Relaxed structures: Ti5Al2C2N

In Ti5Al2C2N, one Ti atom in 20 (next to 3 C) was replaced by Nb, Sn or Hf. All runs used one cell of 40 atoms, in which the atoms and the lattice relaxed.

Ti5Al2C2N (R-3m), relaxed in r2SCAN+SOC:
{"group": "R-3m", "cell": {"a": 3.042, "c": 48.157}, "sites": [["Al", "6c", 0, 0, 0.0968], ["C", "6c", 0, 0, 0.3602], ["N", "3b", 0, 0, 0.5], ["Ti", "3a", 0, 0, 0], ["Ti", "6c", 0, 0, 0.1901], ["Ti", "6c", 0, 0, 0.2839]]}

Ti5Al2C2N (R-3m), relaxed in HSE06:
{"group": "R-3m", "cell": {"a": 3.032, "c": 47.865}, "sites": [["Al", "6c", 0, 0, 0.0968], ["C", "6c", 0, 0, 0.3602], ["N", "3b", 0, 0, 0.5], ["Ti", "3a", 0, 0, 0], ["Ti", "6c", 0, 0, 0.1898], ["Ti", "6c", 0, 0, 0.284]]}

Ti5Al2C2N (R-3m), relaxed in HISS:
{"group": "R-3m", "cell": {"a": 3.019, "c": 47.738}, "sites": [["Al", "6c", 0, 0, 0.0969], ["C", "6c", 0, 0, 0.3603], ["N", "3b", 0, 0, 0.5], ["Ti", "3a", 0, 0, 0], ["Ti", "6c", 0, 0, 0.1899], ["Ti", "6c", 0, 0, 0.284]]}

Nb substituting for Ti (next to 3 C) in Ti5Al2C2N (R-3m), 1 in 20, relaxed in r2SCAN:
{"group": "R3m", "cell": {"a": 6.093, "c": 48.143}, "sites": [["Al", "3a", 0, 0, 0.4031], ["Al", "3a", 0, 0, 0.5968], ["Al", "9b", 0.0002, 0.5001, 0.5968], ["Al", "9b", 0.1684, 0.3369, 0.7364], ["C", "3a", 0, 0, 0.1399], ["C", "3a", 0, 0, 0.8604], ["C", "9b", 0.0003, 0.5001, 0.8604], ["C", "9b", 0.0023, 0.5011, 0.1402], ["N", "3a", 0, 0, 0.9999], ["N", "9b", 0.1668, 0.3336, 0.3333], ["Nb", "3a", 0, 0, 0.783], ["Ti", "3a", 0, 0, 0.2162], ["Ti", "3a", 0, 0, 0.3098], ["Ti", "3a", 0, 0, 0.5], ["Ti", "3a", 0, 0, 0.6902], ["Ti", "9b", 0.0001, 0.5001, 0.2161], ["Ti", "9b", 0.0003, 0.5001, 0.3099], ["Ti", "9b", 0.0004, 0.5002, 0.7837], ["Ti", "9b", 0.1667, 0.3334, 0.0233], ["Ti", "9b", 0.167, 0.334, 0.8334]]}

Nb substituting for Ti (next to 3 C) in Ti5Al2C2N (R-3m), 1 in 20, relaxed in PBEsol:
{"group": "R3m", "cell": {"a": 6.062, "c": 47.817}, "sites": [["Al", "3a", 0, 0, 0.4032], ["Al", "3a", 0, 0, 0.5967], ["Al", "9b", 0.0003, 0.5002, 0.5967], ["Al", "9b", 0.1683, 0.3366, 0.7365], ["C", "3a", 0, 0, 0.14], ["C", "3a", 0, 0, 0.8602], ["C", "9b", 0.0003, 0.5001, 0.8603], ["C", "9b", 0.0025, 0.5012, 0.1403], ["N", "3a", 0, 0, 0], ["N", "9b", 0.1668, 0.3336, 0.3333], ["Nb", "3a", 0, 0, 0.7832], ["Ti", "3a", 0, 0, 0.216], ["Ti", "3a", 0, 0, 0.31], ["Ti", "3a", 0, 0, 0.5], ["Ti", "3a", 0, 0, 0.69], ["Ti", "9b", 0.0001, 0.5, 0.216], ["Ti", "9b", 0.0002, 0.5001, 0.3101], ["Ti", "9b", 0.0004, 0.5002, 0.7839], ["Ti", "9b", 0.1667, 0.3334, 0.0232], ["Ti", "9b", 0.167, 0.334, 0.8334]]}

Nb substituting for Ti (next to 3 C) in Ti5Al2C2N (R-3m), 1 in 20, relaxed in HSE06:
{"group": "R3m", "cell": {"a": 6.073, "c": 47.844}, "sites": [["Al", "3a", 0, 0, 0.4031], ["Al", "3a", 0, 0, 0.5969], ["Al", "9b", 0.0032, 0.5016, 0.5969], ["Al", "9b", 0.1668, 0.3336, 0.7365], ["C", "3a", 0, 0, 0.1396], ["C", "3a", 0, 0, 0.8601], ["C", "9b", 0.1668, 0.3337, 0.4729], ["C", "9b", 0.168, 0.336, 0.1931], ["N", "3a", 0, 0, 0.0001], ["N", "9b", 0.0003, 0.5001, 0.0001], ["Nb", "3a", 0, 0, 0.2169], ["Ti", "3a", 0, 0, 0.31], ["Ti", "3a", 0, 0, 0.5], ["Ti", "3a", 0, 0, 0.69], ["Ti", "3a", 0, 0, 0.784], ["Ti", "9b", 0, 0.5, 0.3102], ["Ti", "9b", 0.0005, 0.5003, 0.5], ["Ti", "9b", 0.1667, 0.3333, 0.5495], ["Ti", "9b", 0.1668, 0.3335, 0.1173], ["Ti", "9b", 0.1668, 0.3336, 0.0233]]}

Nb substituting for Ti (next to 3 C) in Ti5Al2C2N (R-3m), 1 in 20, relaxed in HISS:
{"group": "R3m", "cell": {"a": 6.047, "c": 47.73}, "sites": [["Al", "3a", 0, 0, 0.403], ["Al", "3a", 0, 0, 0.5969], ["Al", "9b", 0.0001, 0.5001, 0.5969], ["Al", "9b", 0.1683, 0.3367, 0.7364], ["C", "3a", 0, 0, 0.1399], ["C", "3a", 0, 0, 0.8604], ["C", "9b", 0.0004, 0.5002, 0.8605], ["C", "9b", 0.0029, 0.5014, 0.1402], ["N", "3a", 0, 0, 0.9999], ["N", "9b", 0.1668, 0.3336, 0.3332], ["Nb", "3a", 0, 0, 0.783], ["Ti", "3a", 0, 0, 0.216], ["Ti", "3a", 0, 0, 0.3099], ["Ti", "3a", 0, 0, 0.5], ["Ti", "3a", 0, 0, 0.6901], ["Ti", "9b", 0.0003, 0.5001, 0.216], ["Ti", "9b", 0.0003, 0.5002, 0.31], ["Ti", "9b", 0.1667, 0.3333, 0.0232], ["Ti", "9b", 0.1668, 0.3336, 0.1172], ["Ti", "9b", 0.1669, 0.3338, 0.8333]]}

Sn substituting for Ti (next to 3 C) in Ti5Al2C2N (R-3m), 1 in 20, relaxed in r2SCAN:
{"group": "R3m", "cell": {"a": 6.086, "c": 48.538}, "sites": [["Al", "3a", 0, 0, 0.4032], ["Al", "3a", 0, 0, 0.5968], ["Al", "9b", 0.0185, 0.5092, 0.5986], ["Al", "9b", 0.1669, 0.3338, 0.7365], ["C", "3a", 0, 0, 0.1396], ["C", "3a", 0, 0, 0.8596], ["C", "9b", 0.1669, 0.3337, 0.4724], ["C", "9b", 0.1715, 0.3429, 0.1921], ["N", "3a", 0, 0, 0.0007], ["N", "9b", 0.1667, 0.3335, 0.3338], ["Sn", "3a", 0, 0, 0.221], ["Ti", "3a", 0, 0, 0.3103], ["Ti", "3a", 0, 0, 0.4992], ["Ti", "3a", 0, 0, 0.6904], ["Ti", "3a", 0, 0, 0.7835], ["Ti", "9b", 0.0013, 0.5006, 0.3102], ["Ti", "9b", 0.0015, 0.5007, 0.7834], ["Ti", "9b", 0.0017, 0.5009, 0.2151], ["Ti", "9b", 0.1667, 0.3334, 0.0239], ["Ti", "9b", 0.1673, 0.3347, 0.8327]]}

Sn substituting for Ti (next to 3 C) in Ti5Al2C2N (R-3m), 1 in 20, relaxed in PBEsol:
{"group": "R3m", "cell": {"a": 6.056, "c": 48.217}, "sites": [["Al", "3a", 0, 0, 0.4033], ["Al", "3a", 0, 0, 0.5967], ["Al", "9b", 0.0001, 0.5001, 0.5967], ["Al", "9b", 0.1758, 0.3517, 0.7347], ["C", "3a", 0, 0, 0.1406], ["C", "3a", 0, 0, 0.8603], ["C", "9b", 0.0005, 0.5002, 0.8609], ["C", "9b", 0.0097, 0.5048, 0.1414], ["N", "3a", 0, 0, 0.9993], ["N", "9b", 0.0002, 0.5001, 0.9995], ["Sn", "3a", 0, 0, 0.7792], ["Ti", "3a", 0, 0, 0.2165], ["Ti", "3a", 0, 0, 0.3097], ["Ti", "3a", 0, 0, 0.501], ["Ti", "3a", 0, 0, 0.6894], ["Ti", "9b", 0.0011, 0.5005, 0.5007], ["Ti", "9b", 0.1667, 0.3334, 0.643], ["Ti", "9b", 0.1673, 0.3345, 0.0229], ["Ti", "9b", 0.1674, 0.3349, 0.5499], ["Ti", "9b", 0.1676, 0.3352, 0.1184]]}

Sn substituting for Ti (next to 3 C) in Ti5Al2C2N (R-3m), 1 in 20, relaxed in HSE06:
{"group": "R3m", "cell": {"a": 6.051, "c": 48.442}, "sites": [["Al", "3a", 0, 0, 0.4034], ["Al", "3a", 0, 0, 0.5966], ["Al", "9b", 0.001, 0.5005, 0.5967], ["Al", "9b", 0.1748, 0.3496, 0.7347], ["C", "3a", 0, 0, 0.1405], ["C", "3a", 0, 0, 0.8603], ["C", "9b", 0.0004, 0.5002, 0.8609], ["C", "9b", 0.0102, 0.5051, 0.1414], ["N", "3a", 0, 0, 0.9991], ["N", "9b", 0.0003, 0.5001, 0.9995], ["Sn", "3a", 0, 0, 0.7794], ["Ti", "3a", 0, 0, 0.2163], ["Ti", "3a", 0, 0, 0.3095], ["Ti", "3a", 0, 0, 0.5009], ["Ti", "3a", 0, 0, 0.6899], ["Ti", "9b", 0.0003, 0.5002, 0.3094], ["Ti", "9b", 0.0014, 0.5007, 0.5006], ["Ti", "9b", 0.1673, 0.3345, 0.0233], ["Ti", "9b", 0.1676, 0.3351, 0.1184], ["Ti", "9b", 0.1677, 0.3353, 0.5498]]}

Sn substituting for Ti (next to 3 C) in Ti5Al2C2N (R-3m), 1 in 20, relaxed in HISS:
{"group": "R3m", "cell": {"a": 6.025, "c": 48.287}, "sites": [["Al", "3a", 0, 0, 0.0967], ["Al", "3a", 0, 0, 0.9034], ["Al", "9b", 0.0011, 0.5006, 0.0968], ["Al", "9b", 0.1738, 0.3476, 0.2347], ["C", "3a", 0, 0, 0.3603], ["C", "3a", 0, 0, 0.6404], ["C", "9b", 0.0003, 0.5001, 0.3609], ["C", "9b", 0.0103, 0.5052, 0.6414], ["N", "3a", 0, 0, 0.4991], ["N", "9b", 0.0001, 0.5, 0.4995], ["Sn", "3a", 0, 0, 0.2797], ["Ti", "3a", 0, 0, 0.0008], ["Ti", "3a", 0, 0, 0.1901], ["Ti", "3a", 0, 0, 0.7163], ["Ti", "3a", 0, 0, 0.8095], ["Ti", "9b", 0.0004, 0.5002, 0.8093], ["Ti", "9b", 0.0014, 0.5007, 0.0006], ["Ti", "9b", 0.1672, 0.3344, 0.5234], ["Ti", "9b", 0.1674, 0.3349, 0.6183], ["Ti", "9b", 0.1677, 0.3354, 0.0498]]}

Hf substituting for Ti (next to 3 C) in Ti5Al2C2N (R-3m), 1 in 20, relaxed in r2SCAN:
{"group": "R3m", "cell": {"a": 6.11, "c": 48.273}, "sites": [["Al", "3a", 0, 0, 0.0968], ["Al", "3a", 0, 0, 0.9033], ["Al", "9b", 0.0003, 0.5001, 0.0968], ["Al", "9b", 0.1722, 0.3443, 0.2355], ["C", "3a", 0, 0, 0.3605], ["C", "3a", 0, 0, 0.6402], ["C", "9b", 0.0004, 0.5002, 0.3607], ["C", "9b", 0.0055, 0.5027, 0.6406], ["Hf", "3a", 0, 0, 0.2821], ["N", "3a", 0, 0, 0.4996], ["N", "9b", 0.167, 0.334, 0.833], ["Ti", "3a", 0, 0, 0.0005], ["Ti", "3a", 0, 0, 0.19], ["Ti", "3a", 0, 0, 0.7163], ["Ti", "3a", 0, 0, 0.8097], ["Ti", "9b", 0.0005, 0.5003, 0.8098], ["Ti", "9b", 0.1668, 0.3335, 0.6177], ["Ti", "9b", 0.1668, 0.3336, 0.5227], ["Ti", "9b", 0.1668, 0.3336, 0.0496], ["Ti", "9b", 0.1669, 0.3338, 0.3338]]}

Hf substituting for Ti (next to 3 C) in Ti5Al2C2N (R-3m), 1 in 20, relaxed in PBEsol:
{"group": "R3m", "cell": {"a": 6.078, "c": 47.963}, "sites": [["Al", "3a", 0, 0, 0.4033], ["Al", "3a", 0, 0, 0.5966], ["Al", "9b", 0.0104, 0.5052, 0.5977], ["Al", "9b", 0.1668, 0.3335, 0.7366], ["C", "3a", 0, 0, 0.1396], ["C", "3a", 0, 0, 0.8597], ["C", "9b", 0.1669, 0.3337, 0.4728], ["C", "9b", 0.1695, 0.339, 0.1926], ["Hf", "3a", 0, 0, 0.2177], ["N", "3a", 0, 0, 0.0004], ["N", "9b", 0.0006, 0.5003, 0.0003], ["Ti", "3a", 0, 0, 0.3103], ["Ti", "3a", 0, 0, 0.4994], ["Ti", "3a", 0, 0, 0.6901], ["Ti", "3a", 0, 0, 0.7838], ["Ti", "9b", 0.0002, 0.5001, 0.3108], ["Ti", "9b", 0.0003, 0.5001, 0.2155], ["Ti", "9b", 0.0004, 0.5002, 0.7838], ["Ti", "9b", 0.0005, 0.5003, 0.4996], ["Ti", "9b", 0.1669, 0.3338, 0.0234]]}

Hf substituting for Ti (next to 3 C) in Ti5Al2C2N (R-3m), 1 in 20, relaxed in r2SCAN+SOC:
{"group": "R3m", "cell": {"a": 6.109, "c": 48.271}, "sites": [["Al", "3a", 0, 0, 0.4033], ["Al", "3a", 0, 0, 0.5968], ["Al", "9b", 0.0003, 0.5002, 0.5968], ["Al", "9b", 0.1721, 0.3441, 0.7356], ["C", "3a", 0, 0, 0.1402], ["C", "3a", 0, 0, 0.8605], ["C", "9b", 0.0004, 0.5002, 0.8607], ["C", "9b", 0.0054, 0.5027, 0.1406], ["Hf", "3a", 0, 0, 0.7821], ["N", "3a", 0, 0, 0.9996], ["N", "9b", 0.167, 0.334, 0.3331], ["Ti", "3a", 0, 0, 0.2163], ["Ti", "3a", 0, 0, 0.3097], ["Ti", "3a", 0, 0, 0.5005], ["Ti", "3a", 0, 0, 0.69], ["Ti", "9b", 0.0005, 0.5003, 0.3098], ["Ti", "9b", 0.1668, 0.3335, 0.1177], ["Ti", "9b", 0.1668, 0.3336, 0.0228], ["Ti", "9b", 0.1668, 0.3336, 0.5496], ["Ti", "9b", 0.1669, 0.3338, 0.8337]]}

Hf substituting for Ti (next to 3 C) in Ti5Al2C2N (R-3m), 1 in 20, relaxed in HSE06:
{"group": "R3m", "cell": {"a": 6.09, "c": 48.025}, "sites": [["Al", "3a", 0, 0, 0.4032], ["Al", "3a", 0, 0, 0.5968], ["Al", "9b", 0.0005, 0.5002, 0.5968], ["Al", "9b", 0.1721, 0.3442, 0.7354], ["C", "3a", 0, 0, 0.1402], ["C", "3a", 0, 0, 0.8605], ["C", "9b", 0.0005, 0.5002, 0.8607], ["C", "9b", 0.0064, 0.5032, 0.1407], ["Hf", "3a", 0, 0, 0.7821], ["N", "3a", 0, 0, 0.9995], ["N", "9b", 0.167, 0.334, 0.333], ["Ti", "3a", 0, 0, 0.2162], ["Ti", "3a", 0, 0, 0.3099], ["Ti", "3a", 0, 0, 0.5006], ["Ti", "3a", 0, 0, 0.6897], ["Ti", "9b", 0.0006, 0.5003, 0.31], ["Ti", "9b", 0.1668, 0.3336, 0.0225], ["Ti", "9b", 0.1668, 0.3337, 0.8338], ["Ti", "9b", 0.1669, 0.3338, 0.5495], ["Ti", "9b", 0.167, 0.334, 0.1179]]}

Hf substituting for Ti (next to 3 C) in Ti5Al2C2N (R-3m), 1 in 20, relaxed in HISS:
{"group": "R3m", "cell": {"a": 6.065, "c": 47.897}, "sites": [["Al", "3a", 0, 0, 0.4032], ["Al", "3a", 0, 0, 0.5969], ["Al", "9b", 0.0006, 0.5003, 0.5969], ["Al", "9b", 0.1719, 0.3439, 0.7354], ["C", "3a", 0, 0, 0.1402], ["C", "3a", 0, 0, 0.8605], ["C", "9b", 0.0005, 0.5002, 0.8608], ["C", "9b", 0.0066, 0.5033, 0.1407], ["Hf", "3a", 0, 0, 0.782], ["N", "3a", 0, 0, 0.9995], ["N", "9b", 0.167, 0.334, 0.333], ["Ti", "3a", 0, 0, 0.2163], ["Ti", "3a", 0, 0, 0.3098], ["Ti", "3a", 0, 0, 0.5006], ["Ti", "3a", 0, 0, 0.6898], ["Ti", "9b", 0.0007, 0.5003, 0.3099], ["Ti", "9b", 0.1668, 0.3336, 0.8337], ["Ti", "9b", 0.1668, 0.3337, 0.0226], ["Ti", "9b", 0.1669, 0.3338, 0.5496], ["Ti", "9b", 0.1671, 0.3342, 0.1179]]}
